Relaxed structures from a DFT study of these cases:
- Mn in place of one Cu atom in the top plane of the Cu(110) surface
- Mn in place of one Cu atom 1.2 Å below the Cu(110) surface
- Mn in place of one Cu atom 2.5 Å below the Cu(110) surface
- Mn in place of one Cu atom 3.7 Å below the Cu(110) surface

They can include metastable forms, forms that only their symmetry keeps from distorting, and reference structures, such as a clean host or a free molecule. Many lattices were held, and may come from another functional. Learned potentials proposed many of the starting structures, and made any amorphous part.

A slab (53 Cu and 1 Mn atoms, net moment 4.3 μB), relaxed in rev-vdW-DF2 with the first 18 atoms held:
54
Lattice="7.6515 0 0 -2.5505 7.2139 0 0 0 23.7" pbc="T T F"
Cu 0 0 5.5
Cu 3.401 1.202 5.5
Cu -0.85 2.405 5.5
Cu 2.551 3.607 5.5
Cu -1.7 4.809 5.5
Cu 1.7 6.012 5.5
Cu 5.526 0.601 6.775
Cu 1.275 1.803 6.775
Cu 4.676 3.006 6.775
Cu 0.425 4.208 6.775
Cu 3.826 5.41 6.775
Cu -0.425 6.613 6.775
Cu 0 0 8.05
Cu 3.401 1.202 8.05
Cu -0.85 2.405 8.05
Cu 2.551 3.607 8.05
Cu -1.7 4.809 8.05
Cu 1.7 6.012 8.05
Cu 5.528 0.602 9.329
Cu 1.275 1.804 9.326
Cu 4.676 3.005 9.326
Cu 0.425 4.209 9.326
Cu 3.826 5.41 9.326
Cu -0.427 6.612 9.329
Cu 0 0 10.601
Cu 3.4 1.202 10.601
Cu -0.851 2.406 10.601
Cu 2.551 3.607 10.601
Cu -1.699 4.808 10.601
Cu 1.701 6.012 10.601
Cu 5.527 0.602 11.882
Cu 1.269 1.8 11.88
Cu 4.674 3.004 11.881
Cu 0.427 4.21 11.881
Cu 3.832 5.414 11.88
Cu -0.426 6.612 11.882
Cu 3.393 1.2 13.144
Cu -0.849 2.405 13.144
Cu 2.551 3.607 13.139
Cu 5.95 4.809 13.144
Cu 1.708 6.014 13.144
Cu 0 0 13.17
Cu 5.523 0.609 14.471
Cu 1.274 1.807 14.47
Cu 4.664 2.999 14.458
Cu 0.437 4.215 14.458
Cu 3.827 5.407 14.47
Cu -0.422 6.605 14.47
Cu 3.386 1.196 15.628
Cu -0.857 2.429 15.616
Cu 2.55 3.607 15.625
Cu 5.958 4.785 15.616
Cu 1.715 6.019 15.628
Mn 0 0 15.777

A slab (53 Cu and 1 Mn atoms, net moment 3.7 μB), relaxed in rev-vdW-DF2 with the first 18 atoms held:
54
Lattice="7.6515 0 0 -2.5505 7.2139 0 0 0 23.7" pbc="T T F"
Cu 0 0 5.5
Cu 3.401 1.202 5.5
Cu -0.85 2.405 5.5
Cu 2.551 3.607 5.5
Cu -1.7 4.809 5.5
Cu 1.7 6.012 5.5
Cu 5.526 0.601 6.775
Cu 1.275 1.803 6.775
Cu 4.676 3.006 6.775
Cu 0.425 4.208 6.775
Cu 3.826 5.41 6.775
Cu -0.425 6.613 6.775
Cu 0 0 8.05
Cu 3.401 1.202 8.05
Cu -0.85 2.405 8.05
Cu 2.551 3.607 8.05
Cu -1.7 4.809 8.05
Cu 1.7 6.012 8.05
Cu 5.526 0.602 9.326
Cu 1.277 1.803 9.329
Cu 4.676 3.005 9.326
Cu 0.425 4.209 9.322
Cu 3.826 5.41 9.326
Cu -0.427 6.613 9.329
Cu 0.002 0.001 10.606
Cu 3.398 1.2 10.605
Cu -0.844 2.405 10.596
Cu 2.55 3.606 10.602
Cu -1.7 4.809 10.602
Cu 1.695 6.012 10.596
Cu 5.527 0.601 11.872
Cu 1.277 1.804 11.894
Cu 4.681 3.002 11.875
Cu 0.426 4.208 11.88
Cu 3.821 5.412 11.876
Cu -0.427 6.61 11.894
Cu 6.802 2.396 13.143
Cu 2.562 3.604 13.148
Cu 5.939 4.81 13.148
Cu 1.701 6.019 13.143
Cu 3.401 1.202 13.152
Cu 5.101 7.212 13.152
Cu 5.527 0.6 14.449
Cu 1.279 1.797 14.492
Cu 4.684 3.002 14.458
Mn 0.425 4.207 14.501
Cu 3.818 5.412 14.458
Cu -0.429 6.617 14.492
Cu 3.416 1.204 15.631
Cu 5.086 7.209 15.631
Cu 6.773 2.385 15.658
Cu 2.584 3.609 15.66
Cu 5.918 4.805 15.66
Cu 1.729 6.029 15.658

A slab (53 Cu and 1 Mn atoms, net moment 3.7 μB), relaxed in rev-vdW-DF2 with the first 18 atoms held:
54
Lattice="7.6515 0 0 -2.5505 7.2139 0 0 0 23.7" pbc="T T F"
Cu 0 0 5.5
Cu 3.401 1.202 5.5
Cu -0.85 2.405 5.5
Cu 2.551 3.607 5.5
Cu -1.7 4.809 5.5
Cu 1.7 6.012 5.5
Cu 5.526 0.601 6.775
Cu 1.275 1.803 6.775
Cu 4.676 3.006 6.775
Cu 0.425 4.208 6.775
Cu 3.826 5.41 6.775
Cu -0.425 6.613 6.775
Cu 0 0 8.05
Cu 3.401 1.202 8.05
Cu -0.85 2.405 8.05
Cu 2.551 3.607 8.05
Cu -1.7 4.809 8.05
Cu 1.7 6.012 8.05
Cu 5.525 0.602 9.326
Cu 1.271 1.802 9.322
Cu 4.676 3.004 9.328
Cu 0.425 4.209 9.328
Cu 3.83 5.412 9.322
Cu -0.424 6.612 9.326
Cu 0 -0.001 10.604
Cu 3.396 1.202 10.602
Cu -0.849 2.404 10.607
Cu 2.551 3.607 10.598
Cu 5.95 4.809 10.607
Cu 1.706 6.011 10.602
Cu 5.517 0.603 11.883
Cu 1.281 1.812 11.882
Cu 4.672 3.002 11.885
Cu 0.43 4.21 11.884
Cu 3.821 5.4 11.882
Cu -0.415 6.609 11.883
Cu 3.398 1.201 13.154
Cu 6.798 2.413 13.151
Cu 2.551 3.606 13.156
Cu -1.695 4.799 13.151
Cu 1.704 6.01 13.154
Mn -2.55 7.213 13.187
Cu 5.51 0.603 14.48
Cu 1.284 1.813 14.477
Cu 4.669 3 14.474
Cu 0.433 4.212 14.475
Cu 3.818 5.399 14.476
Cu -0.408 6.609 14.482
Cu 3.397 1.202 15.643
Cu -0.85 2.408 15.622
Cu 2.551 3.606 15.647
Cu 5.951 4.804 15.622
Cu 1.706 6.011 15.643
Cu -2.551 7.213 15.658

A slab (53 Cu and 1 Mn atoms, net moment 3.4 μB), relaxed in rev-vdW-DF2 with the first 18 atoms held:
54
Lattice="7.6515 0 0 -2.5505 7.2139 0 0 0 23.7" pbc="T T F"
Cu 0 0 5.5
Cu 3.401 1.202 5.5
Cu -0.85 2.405 5.5
Cu 2.551 3.607 5.5
Cu -1.7 4.809 5.5
Cu 1.7 6.012 5.5
Cu 5.526 0.601 6.775
Cu 1.275 1.803 6.775
Cu 4.676 3.006 6.775
Cu 0.425 4.208 6.775
Cu 3.826 5.41 6.775
Cu -0.425 6.613 6.775
Cu 0 0 8.05
Cu 3.401 1.202 8.05
Cu -0.85 2.405 8.05
Cu 2.551 3.607 8.05
Cu -1.7 4.809 8.05
Cu 1.7 6.012 8.05
Cu 5.532 0.6 9.331
Cu 1.275 1.803 9.325
Cu 4.67 3.007 9.331
Cu 0.426 4.209 9.336
Cu 3.826 5.41 9.329
Cu -0.425 6.612 9.336
Cu 3.415 1.197 10.614
Cu 6.788 2.408 10.614
Cu 2.555 3.617 10.613
Cu 5.948 4.806 10.618
Cu 1.704 6.013 10.617
Cu 5.097 7.202 10.613
Cu 5.532 0.601 11.905
Mn 1.276 1.802 11.904
Cu 4.671 3.003 11.905
Cu 0.422 4.215 11.904
Cu 3.826 5.41 11.905
Cu -0.421 6.604 11.905
Cu 3.415 1.198 13.184
Cu 6.788 2.406 13.184
Cu 2.558 3.619 13.186
Cu 5.945 4.803 13.176
Cu 1.707 6.015 13.176
Cu 5.094 7.199 13.187
Cu 5.534 0.6 14.508
Cu 1.276 1.802 14.508
Cu 4.669 3.005 14.508
Cu 0.426 4.206 14.49
Cu 3.826 5.409 14.51
Cu -0.426 6.612 14.49
Cu 0.01 0 15.674
Cu 3.401 1.198 15.664
Cu -0.849 2.407 15.664
Cu 2.542 3.605 15.674
Cu -1.692 4.809 15.654
Cu 1.693 6.009 15.654
